Relaxed structures from a DFT study of BO adsorbed on Si-terminated NbSi2(10-12)

They can include metastable forms and reference structures, such as a clean host or a free molecule. Learned potentials proposed many of the starting structures, and made any amorphous part.

A slab (BNb27OSi60), relaxed in rev-vdW-DF2 with the first 45 atoms held:
89
Lattice="14.3393 0 0 -4.658 10.7008 0 0 0 22.5" pbc="T T F"
Si 10.837 1.617 6
Si 6.56 2.243 6.037
Si -0.275 5.184 6
Si 9.787 5.81 6.037
Si 2.952 8.751 6
Si -1.325 9.377 6.037
Si 13.782 0.504 6.487
Si 2.67 4.071 6.487
Si 5.897 7.638 6.487
Nb 8.364 0.541 6.881
Si 4.105 1.081 6.863
Nb 11.592 4.108 6.881
Si 7.332 4.648 6.863
Nb 0.479 7.674 6.881
Si 10.559 8.215 6.863
Nb 0.284 2.986 7.313
Nb 3.511 6.553 7.313
Nb 6.738 10.12 7.313
Nb 1.702 0.082 7.744
Nb 4.929 3.648 7.744
Nb 8.156 7.215 7.744
Si 9.119 3.031 7.763
Si -1.993 6.598 7.763
Si 1.234 10.165 7.763
Si 12.238 1.901 8.138
Si 1.126 5.468 8.138
Si 4.353 9.035 8.138
Si 6.803 2.023 8.588
Si 2.526 2.649 8.626
Si 10.03 5.59 8.588
Si 5.753 6.216 8.626
Si -1.082 9.157 8.588
Si 8.981 9.783 8.626
Si 9.748 0.911 9.076
Si -1.364 4.478 9.076
Si 1.863 8.045 9.076
Nb 4.331 0.947 9.47
Si 0.071 1.487 9.451
Nb 7.558 4.514 9.47
Si 3.298 5.054 9.451
Nb 10.785 8.081 9.47
Si 6.525 8.621 9.451
Nb 10.589 3.393 9.901
Nb -0.523 6.96 9.901
Nb 2.704 10.526 9.901
Nb 12.003 0.495 10.306
Si 5.078 3.422 10.322
Nb 0.893 4.057 10.305
Si 8.308 6.995 10.332
Nb 4.118 7.632 10.309
Si -2.799 10.551 10.323
Si 8.22 2.288 10.721
Si 11.444 5.874 10.713
Si 0.328 9.441 10.713
Si 12.841 3.046 11.143
Si 5.957 6 11.221
Si 1.723 6.63 11.171
Si 4.949 10.195 11.194
Si 2.723 2.426 11.251
Si 9.168 9.571 11.251
Si 8.936 4.853 11.63
Si 5.706 1.331 11.717
Si -2.191 8.437 11.725
Nb 0.308 1.377 12.041
Nb 3.535 4.947 12.036
Nb 6.765 8.505 12.034
Si 10.464 1.906 12.232
Si -0.663 5.457 12.19
Si 2.563 9.031 12.215
Nb 3.351 0.197 12.41
Nb 6.552 3.8 12.421
Nb 9.773 7.306 12.488
Si 12.248 0.22 12.949
Nb 7.962 0.85 12.874
Si 1.15 3.82 12.934
Nb 11.197 4.459 12.856
Nb 0.079 8.013 12.859
Si 4.365 7.345 12.95
Si 4.185 2.634 13.206
Si -3.678 9.781 13.194
Si 7.368 6.251 13.286
Si 12.881 2.639 13.547
Si 8.799 3.247 13.548
Si 1.723 6.194 13.574
Si 4.889 9.678 13.592
Si 1.024 10.432 13.616
Si -2.156 6.86 13.651
B 9.444 5.729 14.013
O 9.639 4.507 14.592

A slab (BNb27OSi60), relaxed in rev-vdW-DF2 with the first 45 atoms held:
89
Lattice="14.3393 0 0 -4.658 10.7008 0 0 0 22.5" pbc="T T F"
Si 10.837 1.617 6
Si 6.56 2.243 6.037
Si -0.275 5.184 6
Si 9.787 5.81 6.037
Si 2.952 8.751 6
Si -1.325 9.377 6.037
Si 13.782 0.504 6.487
Si 2.67 4.071 6.487
Si 5.897 7.638 6.487
Nb 8.364 0.541 6.881
Si 4.105 1.081 6.863
Nb 11.592 4.108 6.881
Si 7.332 4.648 6.863
Nb 0.479 7.674 6.881
Si 10.559 8.215 6.863
Nb 0.284 2.986 7.313
Nb 3.511 6.553 7.313
Nb 6.738 10.12 7.313
Nb 1.702 0.082 7.744
Nb 4.929 3.648 7.744
Nb 8.156 7.215 7.744
Si 9.119 3.031 7.763
Si -1.993 6.598 7.763
Si 1.234 10.165 7.763
Si 12.238 1.901 8.138
Si 1.126 5.468 8.138
Si 4.353 9.035 8.138
Si 6.803 2.023 8.588
Si 2.526 2.649 8.626
Si 10.03 5.59 8.588
Si 5.753 6.216 8.626
Si -1.082 9.157 8.588
Si 8.981 9.783 8.626
Si 9.748 0.911 9.076
Si -1.364 4.478 9.076
Si 1.863 8.045 9.076
Nb 4.331 0.947 9.47
Si 0.071 1.487 9.451
Nb 7.558 4.514 9.47
Si 3.298 5.054 9.451
Nb 10.785 8.081 9.47
Si 6.525 8.621 9.451
Nb 10.589 3.393 9.901
Nb -0.523 6.96 9.901
Nb 2.704 10.526 9.901
Nb 12.007 0.488 10.309
Si 5.083 3.426 10.328
Nb 0.895 4.058 10.308
Si 8.314 7.003 10.327
Nb 4.108 7.631 10.297
Si -2.795 10.554 10.32
Si 8.218 2.304 10.716
Si 11.444 5.874 10.719
Si 0.331 9.442 10.712
Si 12.859 3.024 11.134
Si 5.933 5.995 11.207
Si 1.722 6.629 11.172
Si 4.949 10.19 11.178
Si 2.733 2.432 11.263
Si 9.176 9.558 11.257
Si 5.708 1.334 11.717
Si 8.927 4.907 11.661
Si -2.182 8.446 11.708
Nb 0.321 1.367 12.037
Nb 3.534 4.95 12.038
Nb 6.755 8.497 12.039
Si 10.485 1.873 12.215
Si -0.652 5.462 12.207
Si 2.57 9.03 12.207
Nb 3.357 0.199 12.407
Nb 6.586 3.799 12.427
Nb 9.804 7.324 12.449
Nb 7.967 0.867 12.867
Si 1.146 3.813 12.941
Nb 11.197 4.447 12.881
Si 4.37 7.342 12.932
Nb 0.081 8.02 12.863
Si 12.278 0.191 12.957
Si 4.214 2.638 13.216
Si -3.675 9.771 13.209
Si 7.401 6.242 13.273
Si 12.844 2.579 13.547
Si 8.9 3.251 13.547
Si 1.725 6.196 13.575
Si -2.164 6.861 13.646
Si 4.899 9.695 13.575
Si 1.034 10.431 13.607
B 9.891 5.529 14.234
O 8.922 6.372 14.519

A slab (BNb27OSi60), relaxed in rev-vdW-DF2 with the first 45 atoms held:
89
Lattice="14.3393 0 0 -4.658 10.7008 0 0 0 22.5" pbc="T T F"
Si 10.837 1.617 6
Si 6.56 2.243 6.037
Si -0.275 5.184 6
Si 9.787 5.81 6.037
Si 2.952 8.751 6
Si -1.325 9.377 6.037
Si 13.782 0.504 6.487
Si 2.67 4.071 6.487
Si 5.897 7.638 6.487
Nb 8.364 0.541 6.881
Si 4.105 1.081 6.863
Nb 11.592 4.108 6.881
Si 7.332 4.648 6.863
Nb 0.479 7.674 6.881
Si 10.559 8.215 6.863
Nb 0.284 2.986 7.313
Nb 3.511 6.553 7.313
Nb 6.738 10.12 7.313
Nb 1.702 0.082 7.744
Nb 4.929 3.648 7.744
Nb 8.156 7.215 7.744
Si 9.119 3.031 7.763
Si -1.993 6.598 7.763
Si 1.234 10.165 7.763
Si 12.238 1.901 8.138
Si 1.126 5.468 8.138
Si 4.353 9.035 8.138
Si 6.803 2.023 8.588
Si 2.526 2.649 8.626
Si 10.03 5.59 8.588
Si 5.753 6.216 8.626
Si -1.082 9.157 8.588
Si 8.981 9.783 8.626
Si 9.748 0.911 9.076
Si -1.364 4.478 9.076
Si 1.863 8.045 9.076
Nb 4.331 0.947 9.47
Si 0.071 1.487 9.451
Nb 7.558 4.514 9.47
Si 3.298 5.054 9.451
Nb 10.785 8.081 9.47
Si 6.525 8.621 9.451
Nb 10.589 3.393 9.901
Nb -0.523 6.96 9.901
Nb 2.704 10.526 9.901
Nb 12.003 0.498 10.309
Si 5.086 3.417 10.323
Nb 0.891 4.062 10.306
Si 8.305 6.989 10.322
Nb 4.12 7.624 10.305
Si -2.805 10.562 10.332
Si 8.213 2.307 10.713
Si 11.447 5.855 10.722
Si 0.332 9.441 10.713
Si 1.729 6.613 11.143
Si 12.834 3.061 11.194
Si 9.184 9.567 11.221
Si 4.95 10.197 11.171
Si 2.714 2.437 11.251
Si 5.95 5.993 11.25
Si -2.177 8.42 11.63
Si 5.694 1.304 11.725
Si 8.933 4.898 11.717
Nb 0.311 1.371 12.034
Nb 3.535 4.944 12.041
Nb 6.762 8.514 12.036
Si 10.448 1.897 12.215
Si -0.649 5.474 12.233
Si 2.564 9.024 12.19
Nb 6.578 3.764 12.409
Nb 9.779 7.368 12.422
Nb 3.319 0.173 12.486
Nb 7.964 0.88 12.859
Si 1.135 3.786 12.949
Nb 11.189 4.416 12.874
Si 4.378 7.387 12.935
Nb 0.085 8.027 12.857
Si 12.25 0.211 12.95
Si 4.207 2.647 13.194
Si 7.412 6.201 13.206
Si -3.744 9.818 13.286
Si 1.768 6.205 13.547
Si -2.314 6.814 13.548
Si 12.774 2.544 13.592
Si 8.908 3.298 13.616
Si 4.951 9.762 13.574
Si 1.071 10.427 13.651
B -1.668 9.297 14.012
O -1.474 8.075 14.591

A slab (BNb27OSi60), relaxed in rev-vdW-DF2 with the first 45 atoms held:
89
Lattice="14.3393 0 0 -4.658 10.7008 0 0 0 22.5" pbc="T T F"
Si 10.837 1.617 6
Si 6.56 2.243 6.037
Si -0.275 5.184 6
Si 9.787 5.81 6.037
Si 2.952 8.751 6
Si -1.325 9.377 6.037
Si 13.782 0.504 6.487
Si 2.67 4.071 6.487
Si 5.897 7.638 6.487
Nb 8.364 0.541 6.881
Si 4.105 1.081 6.863
Nb 11.592 4.108 6.881
Si 7.332 4.648 6.863
Nb 0.479 7.674 6.881
Si 10.559 8.215 6.863
Nb 0.284 2.986 7.313
Nb 3.511 6.553 7.313
Nb 6.738 10.12 7.313
Nb 1.702 0.082 7.744
Nb 4.929 3.648 7.744
Nb 8.156 7.215 7.744
Si 9.119 3.031 7.763
Si -1.993 6.598 7.763
Si 1.234 10.165 7.763
Si 12.238 1.901 8.138
Si 1.126 5.468 8.138
Si 4.353 9.035 8.138
Si 6.803 2.023 8.588
Si 2.526 2.649 8.626
Si 10.03 5.59 8.588
Si 5.753 6.216 8.626
Si -1.082 9.157 8.588
Si 8.981 9.783 8.626
Si 9.748 0.911 9.076
Si -1.364 4.478 9.076
Si 1.863 8.045 9.076
Nb 4.331 0.947 9.47
Si 0.071 1.487 9.451
Nb 7.558 4.514 9.47
Si 3.298 5.054 9.451
Nb 10.785 8.081 9.47
Si 6.525 8.621 9.451
Nb 10.589 3.393 9.901
Nb -0.523 6.96 9.901
Nb 2.704 10.526 9.901
Nb 12.006 0.485 10.32
Nb 0.883 4.063 10.316
Si 8.328 7.047 10.342
Nb 4.124 7.623 10.324
Si -2.802 10.563 10.324
Si 5.098 3.429 10.351
Si 8.232 2.287 10.717
Si 0.327 9.446 10.707
Si 11.467 5.871 10.75
Si 5.968 5.963 11.143
Si 12.841 3.053 11.181
Si 1.728 6.62 11.169
Si 4.955 10.196 11.188
Si 2.727 2.442 11.277
Si 9.204 9.556 11.261
Si 9.04 4.908 11.405
Si 5.705 1.349 11.71
Si -2.204 8.454 11.722
Nb 0.307 1.377 12.05
Nb 6.763 8.513 12.04
Nb 3.55 4.951 12.057
Si 10.464 1.901 12.173
Si -0.667 5.451 12.204
Si 2.546 9.024 12.171
Nb 3.355 0.212 12.405
Nb 6.69 3.817 12.481
Nb 9.797 7.278 12.53
Nb 0.092 8.023 12.846
Nb 7.948 0.848 12.852
Si 12.302 0.221 12.97
Si 1.155 3.819 12.956
Nb 11.061 4.522 12.959
Si 4.399 7.339 12.983
Si 4.226 2.644 13.239
Si -3.703 9.755 13.248
Si 6.81 6.297 13.355
B 8.639 4.961 13.463
Si 12.76 2.632 13.589
Si 1.779 6.247 13.571
Si 4.83 9.662 13.59
Si 1.033 10.422 13.604
Si -2.081 6.898 13.652
Si 8.944 2.932 13.866
O 9.565 5.799 14.106
